Relaxed crystal structures

Si3B4 (Cmcm), relaxed in r2SCAN:
{"group": "Cmcm", "cell": {"a": 3.427, "b": 16.528, "c": 5.894}, "sites": [["Si", "4c", 0, 0.2291, 0.25], ["Si", "8f", 0, 0.1181, 0.5161], ["B", "4c", 0, 0.4988, 0.25], ["B", "4c", 0, 0.7901, 0.25], ["B", "8f", 0, 0.4464, 0.5015]]}

Si3B4 (P-1), relaxed in r2SCAN:
{"group": "P-1", "cell": {"a": 5.204, "b": 5.187, "c": 20.884, "alpha": 87.44, "beta": 87.51, "gamma": 106.37}, "sites": [["Si", "2i", 0.8315, 0.2949, 0], ["Si", "2i", 0.4859, 0.4858, 0.0578], ["Si", "2i", 0.4403, 0.4385, 0.2466], ["Si", "2i", 0.7359, 0.2438, 0.2961], ["Si", "2i", 0.121, 0.6094, 0.2957], ["Si", "2i", 0.5927, 0.0874, 0.4013], ["Si", "2i", 0.2087, 0.7156, 0.4006], ["Si", "2i", 0.8842, 0.8807, 0.4583], ["Si", "2i", 0.3873, 0.3908, 0.456], ["B", "2i", 0.9419, 0.2905, 0.1515], ["B", "2i", 0.9845, 0.6342, 0.1515], ["B", "2i", 0.2925, 0.9391, 0.1508], ["B", "2i", 0.6342, 0.9858, 0.1509], ["B", "2i", 0.839, 0.0514, 0.22], ["B", "2i", 0.054, 0.8389, 0.2199], ["B", "2i", 0.8674, 0.0917, 0.083], ["B", "2i", 0.0923, 0.8671, 0.083], ["B", "2i", 0.1845, 0.178, 0.1933], ["B", "2i", 0.7217, 0.7257, 0.1933], ["B", "2i", 0.2003, 0.1967, 0.1076], ["B", "2i", 0.7475, 0.7497, 0.1076]]}

SiB2 (C222), no spin, relaxed in r2SCAN:
{"group": "C222", "cell": {"a": 6.067, "b": 8.521, "c": 8.308}, "sites": [["B", "8l", 0.1562, 0.1736, 0.0012], ["B", "8l", -0.0006, 0.1061, 0.1731], ["B", "8l", 0.2313, -0.0013, 0.1046], ["Si", "4j", 0, 0.5, 0.2502], ["Si", "8l", 0.05, 0.2518, 0.3658]]}

Si3B4 (P-1), relaxed in r2SCAN:
{"group": "P-1", "cell": {"a": 5.201, "b": 5.155, "c": 21.126, "alpha": 94.32, "beta": 86.06, "gamma": 106.11}, "sites": [["Si", "2i", 0.8307, 0.2947, -0.0002], ["Si", "2i", 0.4879, 0.5144, 0.0573], ["Si", "2i", 0.4456, 0.5633, 0.2462], ["Si", "2i", 0.7454, 0.3833, 0.292], ["Si", "2i", 0.1274, 0.7648, 0.2944], ["Si", "2i", 0.7572, 0.2209, 0.3902], ["Si", "2i", 0.056, 0.9444, 0.3975], ["Si", "2i", 0.8614, 0.5885, 0.4682], ["Si", "2i", 0.4039, 0.1391, 0.4693], ["B", "2i", 0.9467, 0.3652, 0.1497], ["B", "2i", 0.9895, 0.7107, 0.1502], ["B", "2i", 0.2965, 0.0139, 0.1498], ["B", "2i", 0.6396, 0.0616, 0.1495], ["B", "2i", 0.8477, 0.1641, 0.2171], ["B", "2i", 0.0592, 0.9467, 0.218], ["B", "2i", 0.8705, 0.1331, 0.0821], ["B", "2i", 0.0943, 0.9081, 0.0824], ["B", "2i", 0.1908, 0.2763, 0.1922], ["B", "2i", 0.7265, 0.8211, 0.1923], ["B", "2i", 0.2041, 0.2516, 0.1066], ["B", "2i", 0.7504, 0.802, 0.1067]]}

Si10B11 (P-1), no spin, relaxed in r2SCAN:
{"group": "P-1", "cell": {"a": 5.266, "b": 5.254, "c": 21.228, "alpha": 94.29, "beta": 87.22, "gamma": 106.74}, "sites": [["Si", "2i", 0.8343, 0.2947, -0.0001], ["Si", "2i", 0.4924, 0.5166, 0.0565], ["Si", "2i", 0.4734, 0.5624, 0.2466], ["Si", "2i", 0.7668, 0.3714, 0.2931], ["Si", "2i", 0.1632, 0.7197, 0.3114], ["Si", "2i", 0.7652, 0.1952, 0.3915], ["Si", "2i", 0.0609, 0.9322, 0.4062], ["Si", "2i", 0.8528, 0.5655, 0.4686], ["Si", "2i", 0.4235, 0.1467, 0.4706], ["B", "2i", 0.9612, 0.3684, 0.1479], ["B", "2i", 0.9885, 0.7011, 0.1469], ["B", "2i", 0.3208, 0.0295, 0.1461], ["B", "2i", 0.6544, 0.0639, 0.1474], ["B", "2i", 0.8609, 0.1742, 0.215], ["Si", "2i", 0.0966, 0.938, 0.2284], ["B", "2i", 0.8815, 0.1312, 0.081], ["B", "2i", 0.1002, 0.9095, 0.082], ["B", "2i", 0.212, 0.292, 0.1898], ["B", "2i", 0.7322, 0.8235, 0.1905], ["B", "2i", 0.2139, 0.2544, 0.1053], ["B", "2i", 0.7581, 0.8044, 0.1057]]}

Si10B11 (P-1), no spin, relaxed in r2SCAN:
{"group": "P-1", "cell": {"a": 5.271, "b": 5.302, "c": 20.949, "alpha": 88.26, "beta": 86.97, "gamma": 107.03}, "sites": [["Si", "2i", 0.8348, 0.2949, 0.0001], ["Si", "2i", 0.4843, 0.4901, 0.0572], ["Si", "2i", 0.4387, 0.4469, 0.2466], ["Si", "2i", 0.7174, 0.2397, 0.2974], ["Si", "2i", 0.1225, 0.5642, 0.3115], ["Si", "2i", 0.5876, 0.0791, 0.4044], ["Si", "2i", 0.2096, 0.7068, 0.4127], ["Si", "2i", 0.8824, 0.884, 0.4587], ["Si", "2i", 0.3884, 0.3825, 0.4581], ["B", "2i", 0.9395, 0.2986, 0.15], ["B", "2i", 0.9678, 0.633, 0.1485], ["B", "2i", 0.2988, 0.9603, 0.1473], ["B", "2i", 0.6327, 0.9942, 0.1492], ["B", "2i", 0.8273, 0.0708, 0.2186], ["Si", "2i", 0.0633, 0.834, 0.2313], ["B", "2i", 0.8697, 0.0933, 0.0819], ["B", "2i", 0.0884, 0.8711, 0.0826], ["B", "2i", 0.1854, 0.201, 0.1913], ["B", "2i", 0.7047, 0.7355, 0.1922], ["B", "2i", 0.1984, 0.2037, 0.1062], ["B", "2i", 0.7432, 0.7559, 0.1067]]}

Si3B4 (Pm), relaxed in r2SCAN:
{"group": "Pm", "cell": {"a": 5.222, "b": 6.14, "c": 8.826, "beta": 106.02}, "sites": [["Si", "1a", 0, 0, 0], ["Si", "1a", 0.2069, 0, 0.7975], ["Si", "1a", 0.4408, 0, 0.4539], ["Si", "1b", 0.0768, 0.5, 0.5232], ["Si", "1b", 0.1284, 0.5, 0.272], ["Si", "2c", 0.3746, 0.2036, 0.2081], ["Si", "2c", 0.8252, 0.2077, 0.5892], ["B", "1b", 0.2702, 0.5, 0.9011], ["B", "1b", 0.3816, 0.5, 0.7207], ["B", "1b", 0.825, 0.5, 0.08], ["B", "1b", 0.9388, 0.5, 0.9024], ["B", "2c", 0.4335, 0.2686, 0.8426], ["B", "2c", 0.5255, 0.3518, 0.0443], ["B", "2c", 0.6874, 0.3536, 0.7585], ["B", "2c", 0.7742, 0.2683, 0.9579]]}

Si3B4 (P2/m), relaxed in r2SCAN:
{"group": "P2/m", "cell": {"a": 5.264, "b": 6.232, "c": 16.747, "beta": 94.62}, "sites": [["Si", "2i", 0, 0.3113, 0], ["Si", "2m", 0.09, 0, 0.3324], ["Si", "2m", 0.1298, 0, 0.5572], ["Si", "2n", 0.0436, 0.5, 0.2019], ["Si", "2n", 0.3348, 0.5, 0.1028], ["Si", "4o", 0.375, 0.2832, 0.3125], ["Si", "4o", 0.3866, 0.3078, 0.5593], ["B", "2m", 0.0251, 0, 0.1501], ["B", "2m", 0.152, 0, 0.7619], ["B", "2m", 0.3547, 0, 0.146], ["B", "2m", 0.4564, 0, 0.9492], ["B", "4o", 0.1615, 0.2303, 0.8209], ["B", "4o", 0.1768, 0.1451, 0.9209], ["B", "4o", 0.4426, 0.1446, 0.7792], ["B", "4o", 0.4631, 0.226, 0.8822]]}

Si3B4 (P-1), relaxed in r2SCAN:
{"group": "P-1", "cell": {"a": 5.237, "b": 5.423, "c": 20.419, "alpha": 90.79, "beta": 78.55, "gamma": 109.74}, "sites": [["Si", "2i", 0.0766, 0.1223, 0.0459], ["Si", "2i", 0.5923, 0.6048, 0.0462], ["Si", "2i", 0.7926, 0.3526, 0.0958], ["Si", "2i", 0.6134, 0.3193, 0.2928], ["Si", "2i", 0.9276, 0.0694, 0.3515], ["Si", "2i", 0.2641, 0.4959, 0.343], ["Si", "2i", 0.5816, 0.227, 0.4107], ["Si", "2i", 0.0994, 0.982, 0.4448], ["Si", "2i", 0.985, 0.5349, 0.4449], ["B", "2i", 0.1918, 0.1584, 0.1954], ["B", "2i", 0.2227, 0.5012, 0.195], ["B", "2i", 0.538, 0.815, 0.1947], ["B", "2i", 0.8754, 0.8442, 0.1949], ["B", "2i", 0.0379, 0.9135, 0.2652], ["B", "2i", 0.2534, 0.7132, 0.2653], ["B", "2i", 0.1613, 0.9491, 0.1238], ["B", "2i", 0.3738, 0.7421, 0.1235], ["B", "2i", 0.4015, 1.0434, 0.2398], ["B", "2i", 0.9376, 0.5943, 0.2394], ["B", "2i", 0.4787, 1.0685, 0.1508], ["B", "2i", 1.0113, 0.6103, 0.1508]]}

SiB2 (C2/m), no spin, relaxed in r2SCAN:
{"group": "C2/m", "cell": {"a": 6.126, "b": 8.593, "c": 7.989, "beta": 101.22}, "sites": [["B", "8j", 0.1564, 0.1733, -0.0001], ["B", "8j", 0.0467, 0.1058, 0.1828], ["B", "4i", 0.2569, 0, 0.1122], ["B", "4i", 0.7989, 0, 0.1132], ["Si", "4i", 0.5631, 0, 0.2527], ["Si", "8j", 0.0959, 0.2574, 0.3818]]}

Si3B4 (C2/m), relaxed in r2SCAN:
{"group": "C2/m", "cell": {"a": 6.246, "b": 40.606, "c": 5.218, "beta": 126.69}, "sites": [["Si", "4g", 0, 0.0296, 0], ["Si", "4g", 0, 0.1247, 0], ["Si", "4h", 0, 0.1943, 0.5], ["Si", "4h", 0, 0.3056, 0.5], ["Si", "4i", 0.332, 0, 0.5369], ["Si", "8j", 0.1899, 0.2772, 0.0002], ["Si", "8j", 0.2428, 0.1511, 0.4843], ["B", "8j", 0.0203, 0.4227, 0.3503], ["B", "8j", 0.1058, 0.3877, 0.2123], ["B", "8j", 0.1115, 0.4576, 0.2231], ["B", "8j", 0.1702, 0.0772, 0.6485], ["B", "8j", 0.2256, 0.4451, 0.002], ["B", "8j", 0.2282, 0.401, 0.001]]}

Si3B4 (P-1), relaxed in r2SCAN:
{"group": "P-1", "cell": {"a": 5.251, "b": 5.244, "c": 19.75, "alpha": 87.26, "beta": 87.26, "gamma": 106.21}, "sites": [["Si", "2i", 0.833, 0.2965, 0], ["Si", "2i", 0.4847, 0.4846, 0.0613], ["Si", "2i", 0.4359, 0.4359, 0.257], ["Si", "2i", 0.6667, 0.1794, 0.311], ["Si", "2i", 0.178, 0.6652, 0.311], ["Si", "2i", 0.901, 0.3994, 0.3992], ["Si", "2i", 0.3994, 0.901, 0.3989], ["Si", "2i", 0.1392, 0.1389, 0.4574], ["Si", "2i", 0.6324, 0.6327, 0.4556], ["B", "2i", 0.9401, 0.2901, 0.1592], ["B", "2i", 0.9804, 0.6303, 0.1592], ["B", "2i", 0.29, 0.9386, 0.159], ["B", "2i", 0.6305, 0.9819, 0.159], ["B", "2i", 0.8366, 0.0484, 0.2313], ["B", "2i", 0.0476, 0.8358, 0.2313], ["B", "2i", 0.867, 0.0899, 0.0874], ["B", "2i", 0.0893, 0.8665, 0.0874], ["B", "2i", 0.1768, 0.1757, 0.2041], ["B", "2i", 0.7212, 0.7223, 0.204], ["B", "2i", 0.1968, 0.1947, 0.113], ["B", "2i", 0.7467, 0.7489, 0.113]]}

Si3B4 (P-1), relaxed in r2SCAN:
{"group": "P-1", "cell": {"a": 6.311, "b": 6.461, "c": 12.843, "alpha": 90.5, "beta": 89.92, "gamma": 89.9}, "sites": [["B", "2i", 0.8924, 1.012, 0.2778], ["B", "2i", 0.609, 1.0121, 0.2771], ["B", "2i", 0.9049, 1.0027, 0.048], ["B", "2i", 0.5977, 1.0026, 0.0473], ["B", "2i", 0.751, 0.2341, 0.2262], ["B", "2i", 0.7516, 0.7875, 0.2326], ["B", "2i", 0.752, 0.226, 0.0862], ["B", "2i", 0.7533, 0.7827, 0.0898], ["B", "2i", 0.9776, 0.1461, 0.1609], ["B", "2i", 0.9762, 0.8707, 0.163], ["B", "2i", 0.5256, 0.1474, 0.1596], ["B", "2i", 0.5281, 0.8695, 0.1618], ["Si", "2i", 0.8132, 0.5042, 0.0109], ["Si", "2i", 0.2519, 0.3078, 0.1635], ["Si", "2i", 0.2527, 0.7199, 0.1646], ["Si", "2i", 0.7502, 0.5086, 0.299], ["Si", "2i", 0.2501, 0.5303, 0.3117], ["Si", "2i", -0.0079, 0.4078, 0.4247], ["Si", "2i", 0.5079, 0.4078, 0.4246], ["Si", "2i", 0.0597, 0.0548, 0.4161], ["Si", "2i", 0.4409, 0.0548, 0.4159]]}

Si3B4 (P1), relaxed in r2SCAN:
{"group": "P1", "cell": {"a": 5.213, "b": 5.193, "c": 20.836, "alpha": 87.42, "beta": 87.34, "gamma": 106.55}, "sites": [["Si", "1a", 0.831, 0.295, 0], ["Si", "1a", 0.1678, 0.7058, 0], ["Si", "1a", 0.4844, 0.4857, 0.0578], ["Si", "1a", 0.5143, 0.5151, 0.9421], ["Si", "1a", 0.4361, 0.4383, 0.2444], ["Si", "1a", 0.5635, 0.5635, 0.7524], ["Si", "1a", 0.6663, 0.1834, 0.2957], ["Si", "1a", 0.1798, 0.6673, 0.2959], ["Si", "1a", 0.9003, 0.4033, 0.3822], ["Si", "1a", 0.4025, 0.9033, 0.382], ["Si", "1a", 0.0792, 0.0806, 0.4379], ["Si", "1a", 0.697, 0.6989, 0.4391], ["Si", "1a", 0.1687, 0.1789, 0.544], ["Si", "1a", 0.5475, 0.5562, 0.5461], ["Si", "1a", 0.4135, 0.9077, 0.5972], ["Si", "1a", 0.7979, 0.2797, 0.5976], ["Si", "1a", 0.2689, 0.7589, 0.7031], ["Si", "1a", 0.8799, 0.3903, 0.7029], ["B", "1a", 0.9397, 0.2918, 0.1513], ["B", "1a", 0.981, 0.6321, 0.1513], ["B", "1a", 0.2901, 0.94, 0.1511], ["B", "1a", 0.6306, 0.984, 0.1511], ["B", "1a", 0.8369, 0.0515, 0.2198], ["B", "1a", 0.0486, 0.8378, 0.2198], ["B", "1a", 0.8663, 0.091, 0.0831], ["B", "1a", 0.0895, 0.8674, 0.0831], ["B", "1a", 0.1779, 0.179, 0.1937], ["B", "1a", 0.7209, 0.7234, 0.1937], ["B", "1a", 0.1975, 0.1973, 0.1076], ["B", "1a", 0.7457, 0.7487, 0.1076], ["B", "1a", 0.0593, 0.711, 0.8482], ["B", "1a", 0.0177, 0.3668, 0.8481], ["B", "1a", 0.7089, 0.0614, 0.8489], ["B", "1a", 0.3676, 0.0161, 0.8488], ["B", "1a", 0.1631, 0.9496, 0.7796], ["B", "1a", 0.9487, 0.1627, 0.7795], ["B", "1a", 0.1332, 0.9095, 0.9168], ["B", "1a", 0.9085, 0.1336, 0.9168], ["B", "1a", 0.8175, 0.8228, 0.8064], ["B", "1a", 0.2803, 0.2758, 0.8063], ["B", "1a", 0.8007, 0.804, 0.8922], ["B", "1a", 0.2537, 0.2517, 0.8922]]}

Si8B12P (P-1), no spin, relaxed in r2SCAN:
{"group": "P-1", "cell": {"a": 5.155, "b": 5.199, "c": 21.03, "alpha": 89.81, "beta": 90.15, "gamma": 106.66}, "sites": [["Si", "2i", 0.8311, 0.2941, 0], ["Si", "2i", 0.5005, 0.4993, 0.057], ["P", "2i", 0.5016, 0.4971, 0.242], ["Si", "2i", 0.8054, 0.3131, 0.2913], ["Si", "2i", 0.1985, 0.6805, 0.2913], ["Si", "2i", 0.694, 0.1795, 0.3959], ["Si", "2i", 0.3181, 0.8045, 0.396], ["Si", "2i", 0.0573, 0.0652, 0.4474], ["Si", "2i", 0.4351, 0.4432, 0.4475], ["B", "2i", 0.9823, 0.3283, 0.1499], ["B", "2i", 0.02, 0.6684, 0.1499], ["B", "2i", 0.3309, 0.9763, 0.1495], ["B", "2i", 0.6713, 0.0203, 0.1495], ["B", "2i", 0.8935, 0.105, 0.2177], ["B", "2i", 0.1098, 0.8903, 0.2178], ["B", "2i", 0.8886, 0.111, 0.0823], ["B", "2i", 0.1126, 0.8871, 0.0823], ["B", "2i", 0.2361, 0.225, 0.1912], ["B", "2i", 0.7667, 0.7707, 0.1913], ["B", "2i", 0.2291, 0.2228, 0.1063], ["B", "2i", 0.7725, 0.7747, 0.1063]]}

Si8B12P (C2/m), no spin, relaxed in r2SCAN:
{"group": "C2/m", "cell": {"a": 6.212, "b": 39.918, "c": 5.213, "beta": 126.48}, "sites": [["Si", "4g", 0, 0.03, 0], ["P", "4g", 0, 0.1272, 0], ["Si", "4h", 0, 0.1967, 0.5], ["Si", "4h", 0, 0.3032, 0.5], ["Si", "4i", 0.3312, 0, 0.5373], ["Si", "8j", 0.3109, 0.2776, 0.0001], ["Si", "8j", 0.2439, 0.1537, 0.4869], ["B", "8j", 0.0193, 0.4212, 0.3492], ["B", "8j", 0.1071, 0.3855, 0.2149], ["B", "8j", 0.1112, 0.4567, 0.2225], ["B", "8j", 0.1703, 0.0787, 0.6497], ["B", "8j", 0.227, 0.4441, 0.0019], ["B", "8j", 0.2311, 0.3993, 0.0008]]}

Si3B4 (P-1), relaxed in r2SCAN:
{"group": "P-1", "cell": {"a": 6.351, "b": 9.012, "c": 9.977, "alpha": 101.64, "beta": 107.73, "gamma": 90.08}, "sites": [["Si", "2i", 0.0219, 0.1097, 0.3029], ["Si", "2i", 0.0451, 0.0751, 0.9253], ["Si", "2i", 0.0465, 0.1107, 0.6002], ["Si", "2i", 0.1435, 0.6644, 0.7102], ["Si", "2i", 0.1784, 0.5004, 0.874], ["Si", "2i", 0.1972, 0.5017, 0.5017], ["Si", "2i", 0.3995, 0.1179, 0.354], ["Si", "2i", 0.4306, 0.1207, 0.99], ["Si", "2i", 0.4638, 0.2813, 0.2135], ["B", "2i", 0.1272, 0.6072, 0.1968], ["B", "2i", 0.1882, 0.7827, 0.1534], ["B", "2i", 0.1968, 0.7816, 0.3335], ["B", "2i", 0.2951, 0.6101, 0.0829], ["B", "2i", 0.3043, 0.6108, 0.3748], ["B", "2i", 0.3549, 0.2124, 0.6739], ["B", "2i", 0.3757, 0.5039, 0.225], ["B", "2i", 0.4076, 0.8909, 0.2999], ["B", "2i", 0.4129, 0.3822, 0.626], ["B", "2i", 0.4164, 0.3865, 0.8071], ["B", "2i", 0.4691, 0.7831, 0.1467], ["B", "2i", 0.4754, 0.7853, 0.4391]]}

Si8B12P (P-1), no spin, relaxed in r2SCAN:
{"group": "P-1", "cell": {"a": 6.335, "b": 8.829, "c": 10.167, "alpha": 102.13, "beta": 108.3, "gamma": 90.39}, "sites": [["Si", "2i", 0.0138, 0.1021, 0.2806], ["Si", "2i", 0.0397, 0.0723, 0.9301], ["Si", "2i", 0.0415, 0.0877, 0.6069], ["Si", "2i", 0.1296, 0.6609, 0.7107], ["Si", "2i", 0.1802, 0.4988, 0.8752], ["Si", "2i", 0.197, 0.5014, 0.5006], ["P", "2i", 0.3915, 0.122, 0.3535], ["Si", "2i", 0.4258, 0.1197, 0.9888], ["Si", "2i", 0.4789, 0.2796, 0.2174], ["B", "2i", 0.1295, 0.6096, 0.1996], ["B", "2i", 0.1911, 0.7864, 0.1559], ["B", "2i", 0.1989, 0.7893, 0.336], ["B", "2i", 0.2961, 0.6094, 0.0863], ["B", "2i", 0.3086, 0.615, 0.3768], ["B", "2i", 0.3448, 0.2029, 0.6729], ["B", "2i", 0.3789, 0.5045, 0.2297], ["B", "2i", 0.4121, 0.8974, 0.3025], ["B", "2i", 0.4057, 0.3774, 0.6245], ["B", "2i", 0.4137, 0.3839, 0.804], ["B", "2i", 0.4717, 0.787, 0.1491], ["B", "2i", 0.4851, 0.7926, 0.441]]}
